Relaxed structures: amorphous SiO2/HfO2 with an oxide layer of 50% Ba and 50% Sm

Each slab has the added oxide between SiO2 below and HfO2 above. Learned potentials melted, quenched and relaxed it. DFT then relaxed only its middle, for up to 12 steps.

A slab (Ba4Hf24O106Si24Sm4), relaxed in r2SCAN:
162
Lattice="10.5 0 0 0 10.5 0 0 0 29" pbc="T T F"
O 4.413 2.258 5.072
O 3.94 5.146 5.122
O 2.058 3.404 5.261
O 4.41 7.723 5.377
O 2.868 0.084 5.533
O 1.858 6.798 5.532
O 5.436 10.142 5.464
Si 3.628 3.621 5.606
O 9.622 7.086 5.58
O 7.02 7.79 5.738
Si 4.308 0.776 5.821
O 0.536 1.276 5.77
Si 3.434 6.524 5.858
Si 5.616 8.594 6.027
O 0.703 9.109 5.951
O 10.113 3.799 6.102
Si 0.883 2.815 6.19
O 7.891 5.193 6.211
Si 0.564 7.515 6.208
Si 8.194 6.815 6.332
Si 1.424 10.497 6.269
O 8.135 2.381 6.923
Si 8.693 3.921 6.875
O 3.928 3.719 7.195
O 4.317 1.161 7.413
O 3.536 6.479 7.468
O 5.439 8.671 7.644
O 1.507 2.741 7.706
O 0.491 7.145 7.805
O 1.609 0.13 7.891
O 6.822 0.281 7.941
O 8.406 7.182 7.912
Si 4.563 2.6 8.15
Si 7.302 1.797 8.207
O 6.127 2.892 8.247
O 8.848 4.271 8.436
Si 1.221 1.483 8.694
Si 6.03 9.64 8.795
Si 9.74 7.282 8.851
Si 3.606 6.459 9.034
O 10.356 1.636 9.5
O 5.179 6.46 9.463
O 2.776 7.716 9.587
O 9.933 8.709 9.579
O 7.896 1.868 9.699
O 4.113 2.839 9.685
O 2.932 5.127 9.667
O 4.808 10.332 9.713
O 7.03 8.918 9.844
O 2.327 1.158 9.914
Si 8.814 4.799 9.934
O 9.712 6.136 9.983
O 7.316 5.13 10.417
Si 9.236 2.06 10.621
Si 3.644 4.052 10.629
Si 3.532 0.332 10.666
Si 5.966 5.927 10.767
O 9.458 3.689 10.89
Si 2.463 7.941 11.162
Si 10.206 8.777 11.19
O 4.966 4.756 11.386
Si 7.218 8.605 11.446
O 2.96 9.468 11.413
O 0.893 7.663 11.516
O 6.367 7.192 11.697
O 8.779 8.205 11.819
O 0.19 10.095 11.85
O 2.733 3.77 11.926
O 3.97 1.197 11.977
O 8.926 1.467 12.039
O 3.348 6.962 12.061
O 6.669 9.738 12.396
Ba 6.624 1.901 13.063
Hf 2.706 2.11 13.446
Hf 3.409 5.319 13.365
Ba 4.721 8.771 13.633
Ba 9.931 6.165 13.832
Sm 9.913 0.209 13.899
O 5.184 5.882 13.928
O 0.888 2.009 13.964
O 1.972 6.188 14.36
O 3.317 3.641 14.493
O 3.347 0.741 14.789
O 8.152 1.108 14.803
O 7.726 6.099 15.205
O 9.308 8.643 15.294
O 6.402 3.433 15.426
O 1.055 10.034 15.467
Hf 5.953 5.261 15.651
O 3.466 8.957 15.934
Si 2.588 10.312 15.892
O 6.233 8.675 16.083
O 0.091 5.309 16.286
O 4.077 6.178 16.277
Hf 7.955 7.719 16.32
Hf 1.926 6.002 16.444
Sm 7.584 1.966 16.739
Ba 0.958 2.729 16.703
Hf 4.706 7.886 17.079
O 2.368 0.369 17.411
O 6.299 6.357 17.519
Sm 0.095 9.318 17.505
O 1.737 7.542 17.595
O 9.645 0.932 17.824
O 5.875 1.173 17.794
O 2.288 4.809 17.937
O 9.087 7.656 17.932
O 8.616 3.429 18.239
O 2.764 2.512 18.949
Sm 9.446 5.503 18.896
O 4.362 7.815 18.986
O 5.611 3.874 19.088
Hf 5.735 5.768 19.427
O 1.602 9.212 19.445
Hf 2.391 0.613 19.451
Hf 5.708 1.918 19.537
Hf 9.408 2.051 19.556
O 0.275 3.629 19.615
Hf 2.39 7.45 19.605
Hf 2.179 4.158 19.812
O 7.568 1.295 20.077
O 7.554 5.884 20.11
O 0.923 6.094 20.057
O 4.227 0.655 20.183
O 0.564 0.991 20.168
O 3.764 5.705 20.177
O 2.325 2.212 21.785
O 5.826 2.21 21.782
O 9.326 2.21 21.782
O 2.325 7.463 21.792
O 5.824 7.461 21.787
O 9.33 7.459 21.79
O 2.327 4.937 21.985
O 5.826 4.936 21.983
O 9.329 4.934 21.982
O 2.328 10.185 21.982
O 5.828 10.184 21.979
O 9.331 10.183 21.982
Hf 0.579 0.799 22.269
Hf 4.078 0.799 22.267
Hf 7.58 0.797 22.267
Hf 7.578 6.048 22.273
Hf 0.577 6.051 22.276
Hf 4.077 6.051 22.275
Hf 2.326 3.463 23.37
Hf 5.827 3.461 23.368
Hf 9.328 3.461 23.368
Hf 2.327 8.715 23.375
Hf 5.828 8.714 23.371
Hf 9.329 8.713 23.373
O 0.574 2.167 23.741
O 4.079 2.168 23.738
O 7.577 2.169 23.736
O 4.083 7.419 23.747
O 7.575 7.42 23.742
O 0.577 4.608 23.798
O 4.076 4.609 23.798
O 7.577 4.609 23.796
O 0.575 7.418 23.75
O 0.58 9.86 23.798
O 4.077 9.861 23.795
O 7.579 9.861 23.794

A slab (Ba4Hf24O106Si24Sm4), relaxed in r2SCAN:
162
Lattice="10.5 0 0 0 10.5 0 0 0 30" pbc="T T F"
O 0.461 9.756 5.383
O 0.655 1.933 5.489
O 9.621 7.134 5.579
O 3.019 0.403 5.816
O 9.746 4.379 5.883
Si 1.363 0.512 5.993
Si 9.87 8.713 6.077
O 8.379 9.39 6.067
Si 10.28 2.947 6.474
Si 9.252 5.818 6.526
O 5.738 10.232 6.496
O 7.651 5.815 6.932
O 3.642 8.702 6.934
Si 4.124 10.233 6.874
O 8.962 2.128 7.012
O 4.944 6.432 7.01
Si 7.14 9.61 7.124
O 2.16 6.698 7.473
O 0.056 8.493 7.53
O 1.25 0.537 7.609
Si 3.674 7.267 7.645
Si 6.43 6.566 7.724
O 0.745 3.134 7.789
O 6.796 8.162 7.787
O 10.139 5.967 7.883
Si 0.728 7.141 8.125
O 7.773 0.113 8.237
O 4.055 0.388 8.367
Si 8.644 1.46 8.463
Si 0.999 1.764 8.646
O 6.143 5.999 9.246
O 3.961 7.389 9.24
O 10.06 1.344 9.27
O 7.748 2.373 9.504
O 2.2 1.693 9.724
O 0.876 7.489 9.676
Si 3.281 0.43 9.801
Si 5.19 6.907 10.221
O 2.46 9.591 10.274
Si 1.257 8.599 10.777
O 4.429 0.682 10.87
O 6.083 8.132 10.861
Si 7.768 2.396 11.143
O 0.038 9.584 11.183
O 4.622 6.062 11.42
O 8.611 1.084 11.604
O 8.481 3.794 11.645
O 7.876 6.44 11.721
O 6.242 2.383 11.791
O 1.737 7.609 11.998
Si 7.146 7.866 12.088
O 8.224 9.08 12.242
Si 9.391 10.235 12.168
Si 5.006 1.306 12.269
O 10.297 5.695 12.258
Si 8.747 5.244 12.367
O 2.199 4.88 12.645
Sm 4.344 4.402 12.726
Si 1.266 6.182 12.76
O 3.808 2.236 12.854
O 5.476 0.173 13.262
O 6.393 7.728 13.495
O 10.006 0.155 13.579
Ba 3.878 8.646 13.765
Ba 1.12 2.318 13.87
O 8.329 5.103 13.932
O 1.31 6.724 14.269
O 4.477 5.518 14.645
Ba 7.496 10.238 14.94
O 7.713 2.854 15.204
Si 8.642 4.168 15.298
O 10.215 3.827 15.508
Sm 6.478 6.752 15.531
Si 1.546 6.943 15.869
O 5.248 8.657 15.964
Si 3.936 5.022 16.094
O 2.35 8.311 16.076
O 4.036 3.399 16.218
O 2 1.793 16.332
O 2.401 5.534 16.343
O 8.088 8.003 16.322
O 8.036 5.169 16.454
O 0.139 6.82 16.589
O 4.712 1.064 16.924
Si 3.419 2.049 17.074
O 5.02 5.613 17.11
Sm 6.621 2.518 17.171
O 8.077 0.652 17.302
Ba 0.548 10.14 17.366
Sm 0.854 3.863 17.61
Hf 8.908 6.8 17.646
Hf 4.555 9.29 17.689
O 10.162 2.301 18.483
O 2.996 10.385 18.461
O 3.062 2.726 18.551
O 9.941 5.28 18.613
O 3.997 7.624 18.665
O 6.602 4.109 18.782
O 9.812 8.105 18.828
O 6.225 9.481 18.794
O 6.834 6.856 19.01
Hf 7.876 0.187 19.22
O 6.526 1.624 19.248
Hf 5.241 5.545 19.18
O 3.164 5.334 19.665
O 9.978 0.051 19.772
Hf 3.085 0.052 20.437
Hf 10.184 2.092 20.413
O 1.035 3.801 20.4
Hf 3.023 7.362 20.442
Hf 6.329 8.203 20.462
O 1.674 9.007 20.493
Hf 6.834 3.053 20.556
Hf 3.129 3.358 20.55
Hf 10.044 5.294 20.555
O 8.732 3.796 20.662
O 5.035 4.054 20.728
Hf 10.056 8.673 20.662
O 4.438 9.127 20.746
O 8.025 9.217 20.722
O 1.549 1.366 21.036
O 8.263 1.416 21.032
O 4.372 1.529 20.975
O 1.129 6.602 21.049
O 4.96 6.669 21.028
O 8.688 6.699 21.072
O 3.078 2.69 22.679
O 6.58 2.691 22.679
O 10.081 2.688 22.681
O 3.081 7.94 22.677
O 6.584 7.941 22.676
O 10.084 7.941 22.675
O 3.08 0.163 22.872
O 6.582 0.165 22.873
O 10.08 0.162 22.875
O 3.081 5.413 22.874
O 6.579 5.413 22.874
O 10.078 5.413 22.875
Hf 1.33 1.277 23.163
Hf 4.831 1.277 23.161
Hf 8.332 1.278 23.164
Hf 1.33 6.527 23.159
Hf 4.83 6.528 23.16
Hf 8.328 6.527 23.161
Hf 3.08 3.94 24.264
Hf 6.578 3.941 24.263
Hf 10.079 3.941 24.265
Hf 3.08 9.191 24.261
Hf 6.581 9.191 24.261
Hf 10.08 9.188 24.262
O 1.33 2.645 24.636
O 4.83 2.644 24.634
O 8.331 2.646 24.636
O 1.33 7.895 24.63
O 4.832 7.896 24.631
O 8.331 7.896 24.632
O 1.33 5.086 24.686
O 4.83 5.087 24.688
O 8.326 5.086 24.689
O 1.331 10.336 24.689
O 4.83 10.337 24.685
O 8.33 10.337 24.69

A slab (Ba4Hf24O106Si24Sm4), relaxed in r2SCAN:
162
Lattice="10.5 0 0 0 10.5 0 0 0 30" pbc="T T F"
O 3.448 8.718 5.357
O 0.634 7.739 5.512
O 6.03 9.548 5.487
O 8.596 8.468 5.845
O 4.009 0.845 5.953
O 7.993 0.663 6.118
Si 2.166 7.961 6.083
Si 4.506 9.771 6.068
O 9.42 3.087 6.237
O 9.349 5.873 6.328
O 2.666 6.396 6.309
Si 7.485 9.611 6.259
O 3.148 3.468 6.42
Si 9.773 7.464 6.401
O 10.472 0.589 6.503
Si 9.185 1.55 6.796
Si 3.411 1.947 7.016
Si 9.834 4.478 7.042
Si 2.521 4.906 7.017
O 0.948 4.583 7.191
O 1.863 9.152 7.197
Si 1.078 0.036 7.558
O 2.069 1.305 7.674
O 4.611 9.432 7.666
O 7.209 9.273 7.822
O 10.144 7.732 7.978
O 4.399 2.02 8.313
O 8.902 1.745 8.396
O 3.348 5.159 8.374
O 9.188 4.302 8.53
Si 5.838 8.989 8.62
O 0.243 10.16 8.898
O 5.655 7.423 9.009
O 1.905 7.614 9.224
Si 0.387 8.444 9.243
Si 9.24 2.954 9.416
Si 2.561 6.157 9.509
Si 4.081 2.06 9.903
O 1.335 5.233 10.036
O 5.9 9.801 10.033
O 0.233 2.81 10.054
O 2.958 3.194 10.239
O 8.105 3.174 10.541
Si 5.347 6.696 10.46
O 3.454 0.713 10.559
Si 1.455 3.728 10.631
O 3.757 6.26 10.601
O 10.166 8.092 10.589
O 5.47 2.455 10.698
O 6.282 5.52 10.933
Si 6.962 2.381 11.367
O 7.513 0.874 11.533
O 5.428 7.831 11.624
Si 5.936 9.362 11.615
Ba 8.624 6.724 11.747
Si 3.365 0.403 12.171
O 1.381 3.857 12.21
O 7.423 9.167 12.303
O 2.033 9.944 12.425
O 4.817 10.184 12.495
Si 8.395 0.048 12.737
Ba 4.395 4.423 12.68
O 6.797 3.034 12.877
O 9.801 9.652 12.9
O 9.339 1.574 13.077
O 3.168 1.727 13.059
Si 0.819 9.66 13.512
Sm 1.004 2.314 13.707
O 7.596 0.345 14.187
O 1.053 8.181 14.151
Hf 7.969 2.307 14.337
O 1.048 0.23 14.71
O 9.496 3.55 14.7
O 5.46 5.655 14.674
O 10.167 6.077 14.79
O 1.461 4.047 15.189
Si 0.455 7.381 15.445
Si 10.421 4.61 15.453
O 1.76 6.924 16.307
Ba 2.977 9.553 16.345
O 7.741 1.891 16.401
Hf 5.95 5.869 16.448
O 9.939 8.221 16.377
Ba 7.416 9.701 16.454
O 7.374 4.442 16.728
O 10.362 4.649 17.046
O 5.557 7.82 17.015
Sm 2.29 4.862 17.131
O 4.672 0.598 17.227
O 4.517 4.908 17.354
Si 7.585 3.061 17.496
O 8.867 2.985 18.551
O 8.96 9.871 18.648
O 6.449 2.786 18.692
Sm 10.328 8.047 18.66
O 1.317 9.926 18.651
O 1.224 3.064 18.803
Sm 10.328 1.117 18.898
O 1.237 5.994 18.855
O 6.418 6.143 18.932
O 9.064 6.194 18.879
O 3.94 2.87 19.021
Hf 5.328 8.008 19.041
O 6.398 9.822 18.955
Hf 4.947 0.946 19.08
Hf 10.196 4.585 19.164
O 3.874 9.359 19.333
Hf 4.942 4.626 19.402
O 3.91 6.565 19.451
Hf 2.439 2.781 20.44
Hf 7.803 9.829 20.407
Hf 2.273 9.904 20.421
Hf 7.639 2.747 20.53
Hf 2.277 6.175 20.541
Hf 7.786 6.317 20.456
O 3.505 1.021 20.57
O 8.827 1.131 20.591
O 8.843 8.087 20.582
O 8.8 4.453 20.696
O 3.493 4.522 20.814
O 1.362 8.036 20.82
O 1.03 1.073 20.862
O 6.28 1.127 20.881
O 6.263 4.438 20.936
O 0.958 4.547 20.94
O 6.287 7.98 20.88
O 2.193 2.795 22.588
O 7.442 2.785 22.589
O 2.195 6.284 22.582
O 7.444 6.287 22.586
O 2.195 9.787 22.587
O 7.445 9.781 22.588
O 4.917 2.785 22.781
O 10.165 2.79 22.779
O 4.919 6.285 22.779
O 10.168 6.287 22.776
O 4.919 9.784 22.779
O 10.171 9.79 22.781
Hf 0.783 1.04 23.071
Hf 6.034 1.034 23.072
Hf 0.786 4.539 23.069
Hf 6.034 4.536 23.071
Hf 0.786 8.036 23.067
Hf 6.037 8.034 23.072
Hf 3.449 2.786 24.17
Hf 8.699 2.787 24.172
Hf 3.45 6.284 24.167
Hf 8.702 6.285 24.169
Hf 3.45 9.783 24.169
Hf 8.7 9.785 24.17
O 2.156 1.042 24.541
O 7.406 1.036 24.542
O 2.158 4.542 24.544
O 7.409 4.539 24.542
O 2.159 8.036 24.538
O 7.409 8.036 24.545
O 4.596 1.033 24.594
O 9.847 1.038 24.597
O 4.599 4.535 24.595
O 9.85 4.537 24.595
O 4.599 8.034 24.595
O 9.851 8.035 24.591

A slab (Ba4Hf24O106Si24Sm4), relaxed in r2SCAN:
162
Lattice="10.5 0 0 0 10.5 0 0 0 29" pbc="T T F"
O 6.463 9.793 5.002
O 0.962 0.732 5.056
O 8.982 10.395 5.063
O 8.366 7.775 5.24
O 3.79 0.089 5.284
O 9.45 2.54 5.304
O 7.145 3.904 5.383
O 9.337 5.275 5.613
Si 7.912 9.303 5.581
Si 9.97 1.032 5.663
O 4.889 5.607 5.686
O 4.597 8.189 5.731
Si 5.062 9.721 5.84
Si 2.286 0.317 5.92
O 4.737 3.018 5.926
Si 8.681 3.822 5.951
Si 5.747 4.28 6.118
Si 9.066 6.73 6.295
Si 4.341 6.861 6.591
O 0.046 7.358 6.625
O 1.889 9.407 6.632
O 2.49 1.681 6.793
O 2.732 6.909 6.937
Si 3.699 2.698 7.116
Si 1.471 7.931 7.189
O 7.829 9.237 7.215
O 9.979 0.842 7.279
O 5.452 10.163 7.379
O 8.748 3.639 7.571
O 8.011 6.479 7.555
O 3.157 4.156 7.656
O 6.177 4.528 7.669
O 5.326 6.929 7.901
O 4.516 2.015 8.335
O 0.675 4.201 8.295
Si 6.609 5.971 8.275
Si 6.807 9.943 8.27
O 7.79 0.702 8.712
Si 9.414 0.813 8.776
Si 9.736 3.661 8.826
O 1.365 8.262 8.799
Si 2.172 4.12 8.968
O 2.652 0.121 9.474
O 9.801 2.206 9.509
O 10.334 10.215 9.51
Si 3.537 1.511 9.566
O 2.4 2.671 9.694
O 6.505 9.238 9.693
Si 1.342 9.61 9.774
O 9.005 4.589 9.924
O 6.731 5.781 9.854
O 2.407 5.242 10.095
Si 7.52 4.59 10.624
O 4.574 1.393 10.806
O 6.684 3.222 10.763
O 1.372 9.202 11.307
Si 6.928 9.541 11.306
O 7.04 0.724 11.457
Ba 10.136 7.177 11.508
Si 5.965 1.952 11.557
O 8.414 9.069 11.676
Si 2.443 5.079 11.764
O 7.921 5.244 12.018
O 0.898 4.856 12.235
O 3.517 4.044 12.309
O 2.778 6.617 12.342
O 5.796 9.04 12.318
Ba 3.462 9.969 12.62
O 5.591 2.224 13.068
Ba 9.21 0.434 13.407
Si 7.917 5.066 13.611
Si 2.527 6.793 13.96
O 8.778 6.351 14.102
O 8.7 3.748 14.18
O 6.431 5.046 14.206
O 0.925 7.205 14.155
Sm 4.505 3.736 14.334
Sm 0.455 4.541 14.428
O 1.038 2.457 14.532
O 3.482 7.972 14.5
O 2.713 5.37 14.712
Ba 6.303 7.907 14.824
O 2.258 0.212 14.944
O 8.759 9.014 14.923
Hf 9.914 7.572 15.5
Si 1.889 1.641 15.633
O 3.351 2.355 15.98
O 6.02 2.522 16.166
Sm 7.58 4.022 16.287
O 10.097 5.665 16.327
Sm 2.912 9.144 16.363
O 5.165 9.488 16.473
O 0.641 8.684 16.642
O 5.952 5.353 16.765
O 1.016 1.542 17.005
Hf 4.775 2.04 17.546
O 9.119 3.676 17.902
O 8.972 7.447 17.948
O 3.627 0.333 18.031
O 3.72 7.616 18.13
O 6.294 7.621 18.117
O 9.359 0.301 18.219
O 4.182 3.849 18.287
Hf 10.106 5.529 18.396
Hf 5.093 5.934 18.393
Hf 10.348 2.224 18.543
Hf 10.28 8.947 18.457
Hf 5.337 9.366 18.463
O 6.259 0.843 18.585
O 1.07 4.18 18.727
O 0.912 7.016 18.929
O 1.502 9.425 19.39
Hf 7.943 0.358 19.743
Hf 7.649 7.302 19.719
Hf 2.711 0.48 19.835
O 1.434 1.995 19.8
Hf 2.749 3.756 19.755
O 6.356 5.789 19.845
Hf 2.571 7.587 19.777
O 6.748 9.199 19.959
O 3.485 5.704 20.063
O 9.158 5.868 20.118
O 9.148 1.964 20.188
O 3.957 2.11 20.195
O 9.213 9.118 20.208
O 3.95 9.217 20.205
O 2.71 0.414 21.874
O 7.963 0.42 21.86
O 2.711 3.904 21.881
O 7.964 3.916 21.86
O 2.713 7.402 21.873
O 7.966 7.414 21.857
O 5.234 0.416 22.058
O 10.488 0.416 22.069
O 5.236 3.914 22.063
O 10.489 3.914 22.073
O 5.237 7.412 22.054
O 10.492 7.417 22.064
Hf 9.374 5.666 22.348
Hf 9.376 9.166 22.349
Hf 4.116 2.164 22.36
Hf 9.373 2.166 22.352
Hf 4.119 5.662 22.359
Hf 4.121 9.162 22.351
Hf 6.704 0.417 23.442
Hf 6.708 3.917 23.445
Hf 6.707 7.415 23.44
Hf 1.456 0.412 23.46
Hf 1.454 3.911 23.465
Hf 1.456 7.411 23.458
O 2.747 2.156 23.838
O 7.995 2.17 23.817
O 2.746 5.661 23.833
O 7.996 5.67 23.812
O 2.748 9.157 23.822
O 7.995 9.167 23.81
O 0.304 2.163 23.889
O 5.556 2.166 23.879
O 0.303 5.666 23.885
O 5.556 5.669 23.879
O 0.305 9.164 23.886
O 5.556 9.166 23.872

A slab (Ba4Hf24O106Si24Sm4), relaxed in r2SCAN:
162
Lattice="10.5 0 0 0 10.5 0 0 0 30" pbc="T T F"
O 3.967 4.629 5.422
O 3.258 1.998 5.657
O 1.226 3.705 5.713
O 4.621 7.228 5.755
Si 2.859 3.557 6.017
O 6.643 5.344 6.085
Si 5.016 5.669 6.169
O 6.356 9.007 6.419
O 9.648 1.973 6.486
O 9.304 4.615 6.465
O 8.404 7.239 6.523
O 3.869 9.921 6.474
O 8.76 9.915 6.646
Si 10.417 3.417 6.696
Si 4.815 8.59 6.689
Si 8.084 5.656 6.85
Si 3.644 0.997 6.904
Si 7.81 8.662 7.051
Si 8.967 0.831 7.434
O 5.014 1.647 7.493
O 2.965 3.715 7.628
O 4.716 5.544 7.747
O 2.458 1.23 8.046
O 7.546 1.38 7.992
O 0.539 3.223 8.214
O 4.599 8.04 8.218
O 2.336 6.853 8.402
O 8.011 5.58 8.478
Si 6.07 1.26 8.64
Si 2.073 2.758 8.581
Si 3.93 6.607 8.645
O 9.85 0.458 8.729
O 7.625 8.585 8.684
O 5.637 10.237 9.008
O 10.43 6.488 9.202
O 0.984 8.976 9.294
Si 1.221 7.391 9.467
Si 9.055 5.714 9.706
Si 6.621 9.208 9.816
O 5.882 2.219 9.904
Si 0.2 10.252 9.903
O 2.496 3.255 10.066
O 4.274 6.142 10.152
O 9.303 4.195 10.308
O 1.016 0.975 10.647
O 5.761 8.171 10.666
O 8.29 6.452 10.869
O 7.482 10.028 10.935
O 1.669 7.235 10.998
O 9.942 9.582 11.162
Si 5.1 6.887 11.341
Si 5.827 2.452 11.487
Si 2.971 3.653 11.558
O 4.578 3.498 11.774
Si 8.829 3.659 11.765
O 7.307 3.028 11.892
Si 8.585 9.505 12.022
Si 0.812 1.631 12.141
O 6.195 6.005 12.109
O 9.963 2.57 12.209
O 2.466 5.062 12.17
Si 2.361 6.693 12.333
O 5.452 1.168 12.37
O 3.91 7.254 12.402
O 2.147 2.583 12.502
Si 7.79 6.378 12.502
O 8.342 7.981 12.548
O 8.72 4.928 12.815
O 0.949 0.622 13.356
O 6.031 9.285 13.469
O 8.787 10.114 13.501
O 1.631 7.234 13.649
Si 5.539 0.295 13.775
O 7.444 6.588 14.186
O 4.08 0.148 14.512
Sm 0.594 9.18 14.524
Hf 7.653 8.606 14.607
O 6.46 1.094 14.833
Ba 6.536 3.843 14.818
Sm 2.522 1.716 14.917
Ba 4.261 7.635 15.083
Ba 10.062 5.536 15.343
O 9.411 8.202 15.479
O 4.719 5.314 15.83
O 1.493 0.125 16.01
O 4.348 2.588 16.144
O 8.555 3.874 16.28
O 6.676 9.052 16.26
O 1.917 5.464 16.617
O 1.809 2.941 16.712
O 1.538 8.102 16.67
Sm 5.457 0.533 16.825
Hf 3.539 4.269 16.949
O 4.019 9.096 17.213
Hf 2.057 9.755 17.706
Ba 8.64 8.326 18.003
Hf 1.635 6.713 18.067
Sm 8.788 2.906 18.183
O 7.027 1.446 18.259
O 10.218 6.27 18.28
O 3.127 0.955 18.366
O 10.463 1.252 18.418
O 3.686 6.347 18.428
O 6.522 6.995 18.579
Hf 1.602 2.474 18.655
Hf 4.849 8.093 18.817
O 3.099 3.841 18.971
O 0.581 9.27 19.042
O 0.284 3.75 19.392
O 5.54 9.882 19.429
O 8.298 4.565 19.596
O 3.09 8.987 19.624
O 8.458 9.811 20.01
Hf 10.213 0.223 20.149
Hf 6.987 0.703 20.117
Hf 10.113 5.475 20.137
Hf 3.642 0.315 20.222
O 5.417 4.464 20.172
Hf 3.683 5.327 20.234
Hf 6.872 5.804 20.151
O 1.625 6.234 20.261
O 1.735 1.349 20.571
O 8.709 1.75 20.641
O 5.158 1.562 20.718
O 8.65 6.854 20.704
O 4.994 7.008 20.679
O 3.404 0.42 22.305
O 6.901 0.422 22.303
O 10.399 0.419 22.3
O 3.404 5.67 22.303
O 6.897 5.67 22.305
O 10.402 5.669 22.301
O 3.405 2.947 22.496
O 6.899 2.948 22.498
O 10.403 2.945 22.496
O 3.404 8.196 22.497
O 6.9 8.198 22.495
O 10.402 8.197 22.496
Hf 1.654 1.831 22.784
Hf 5.152 1.829 22.788
Hf 8.651 1.831 22.785
Hf 1.652 7.082 22.782
Hf 5.152 7.08 22.786
Hf 8.651 7.082 22.785
Hf 3.404 4.416 23.887
Hf 6.901 4.416 23.889
Hf 10.403 4.417 23.884
Hf 3.404 9.666 23.888
Hf 6.903 9.667 23.887
Hf 10.403 9.669 23.885
O 1.648 0.462 24.258
O 5.156 0.46 24.263
O 8.654 0.461 24.26
O 1.655 3.268 24.311
O 5.15 3.266 24.319
O 8.652 3.267 24.311
O 1.649 5.71 24.254
O 5.152 5.709 24.261
O 8.654 5.708 24.255
O 1.655 8.521 24.309
O 5.153 8.518 24.314
O 8.651 8.519 24.311

A slab (Ba4Hf24O106Si24Sm4), relaxed in r2SCAN:
162
Lattice="10.5 0 0 0 10.5 0 0 0 30" pbc="T T F"
O 2.502 4.258 5.398
O 5.231 5.897 5.62
O 10.445 3.09 5.816
Si 3.899 4.96 6.047
O 7.493 2.953 6.242
O 7.966 6.501 6.277
Si 1.437 3.488 6.411
O 4.702 3.563 6.375
Si 9.06 3.06 6.757
Si 6.396 6.218 6.764
O 0.376 6.528 6.79
O 3.147 6.063 7.02
O 2.119 2.193 7.075
Si 6.14 3.351 7.124
Si 9.309 6.097 7.16
O 9.16 4.525 7.401
O 5.918 7.503 7.62
O 6.425 4.864 7.701
Si 1.668 5.991 7.71
O 9.197 1.808 7.79
O 1.319 4.409 7.771
O 5.834 2.175 8.194
O 3.481 0.656 8.44
O 5.696 10.062 8.358
Si 2.323 1.757 8.628
O 9.209 6.753 8.608
Si 6.169 8.598 8.779
Si 5.029 0.92 8.858
O 7.749 8.847 8.971
O 10.398 9.186 9.038
O 0.892 1.212 9.149
O 1.892 6.64 9.19
Si 9.854 1.72 9.273
Si 9.134 8.156 9.344
O 2.998 2.814 9.667
O 9.708 3.168 9.958
O 5.564 8.135 10.195
O 9.187 0.634 10.3
O 4.97 1.218 10.461
Si 10.146 9.802 10.556
Si 2.057 6.045 10.725
O 3.51 5.316 10.836
Si 3.715 2.161 10.995
O 0.794 5.057 11.012
O 9.301 8.441 10.978
O 8.599 5.128 11.216
Si 9.956 4.156 11.272
O 2.501 1.463 11.747
O 0.648 10.11 11.729
O 2.062 7.25 11.805
Si 5.918 8.162 11.788
O 6.004 4.997 11.882
O 4.465 3.145 11.981
Si 4.389 4.788 12.116
O 7.215 7.232 12.116
Ba 7.352 2.193 12.194
Si 7.447 5.648 12.249
O 6.298 9.657 12.271
O 3.102 9.58 12.351
Si 1.952 0.185 12.546
O 4.632 7.537 12.537
O 9.926 3.26 12.578
Si 3.095 8.016 12.843
O 3.644 5.121 13.471
O 7.935 5.092 13.675
Si 6.476 10.049 13.888
O 1.445 0.463 14.018
O 7.857 0.451 13.957
O 5.266 0.509 14.329
O 2.611 8.011 14.346
Ba 9.874 9.111 14.335
O 6.708 8.682 14.709
Ba 0.523 3.187 15.072
O 6.115 3.98 15.198
Si 7.52 4.803 15.266
Sm 3.931 4.428 15.543
O 3.019 2.433 15.613
Sm 3.273 0.279 15.682
O 0.177 7.364 15.917
O 8.559 3.782 16.006
O 7.532 6.226 15.997
O 4.666 6.645 16.183
Ba 6.727 1.659 16.258
Sm 2.503 7.371 16.524
Hf 6.24 7.777 16.475
O 1.837 4.996 16.607
O 1.67 9.582 16.748
O 5.006 9.5 16.779
O 8.555 8.657 16.915
Si 9.765 7.582 17.189
O 9.679 6.229 18.068
O 3.282 0.505 18.421
O 10.485 3.28 18.423
Sm 8.397 4.433 18.45
O 6.825 0.374 18.505
O 10.16 0.46 18.483
O 6.451 3.074 18.493
O 3.368 3.247 18.539
O 6.484 5.729 18.528
O 6.574 8.318 18.531
O 10.417 8.413 18.524
Hf 1.694 4.425 18.577
O 3.413 5.776 18.565
O 3.179 8.417 18.604
Hf 4.944 9.732 18.83
Hf 1.526 9.839 18.755
Hf 8.512 9.802 18.898
Hf 4.98 4.546 19.117
O 1.321 5.957 19.908
Hf 10.265 1.946 20.023
Hf 6.764 1.825 20.102
Hf 3.246 1.857 20.067
Hf 6.7 7.014 20.121
Hf 3.19 7.108 20.137
Hf 10.143 7.051 20.134
O 1.496 0.773 20.237
O 5.003 0.724 20.271
O 8.464 5.966 20.322
O 8.515 0.713 20.355
O 8.489 3.191 20.433
O 1.562 3.271 20.499
O 1.474 8.485 20.543
O 4.931 8.477 20.521
O 8.495 8.511 20.458
O 4.985 3.215 20.622
O 4.961 5.939 20.574
O 3.228 2.096 22.205
O 6.73 2.099 22.204
O 10.23 2.096 22.205
O 3.229 7.347 22.208
O 6.733 7.348 22.207
O 10.231 7.347 22.207
O 3.234 4.623 22.401
O 6.735 4.625 22.399
O 10.236 4.624 22.402
O 3.233 9.872 22.401
O 6.734 9.874 22.398
O 10.234 9.873 22.401
Hf 1.484 3.508 22.691
Hf 4.984 3.51 22.689
Hf 8.484 3.51 22.689
Hf 1.483 8.759 22.693
Hf 4.984 8.76 22.69
Hf 8.483 8.76 22.691
Hf 3.235 0.846 23.789
Hf 6.735 0.846 23.788
Hf 10.234 0.845 23.789
Hf 3.236 6.093 23.791
Hf 6.736 6.095 23.791
Hf 10.236 6.095 23.791
O 1.48 2.138 24.164
O 4.981 2.14 24.16
O 8.481 2.14 24.16
O 1.487 4.947 24.216
O 4.987 4.948 24.215
O 8.485 4.948 24.215
O 1.481 7.388 24.166
O 4.982 7.389 24.163
O 8.484 7.389 24.164
O 1.485 10.197 24.215
O 4.986 10.198 24.214
O 8.484 10.198 24.215
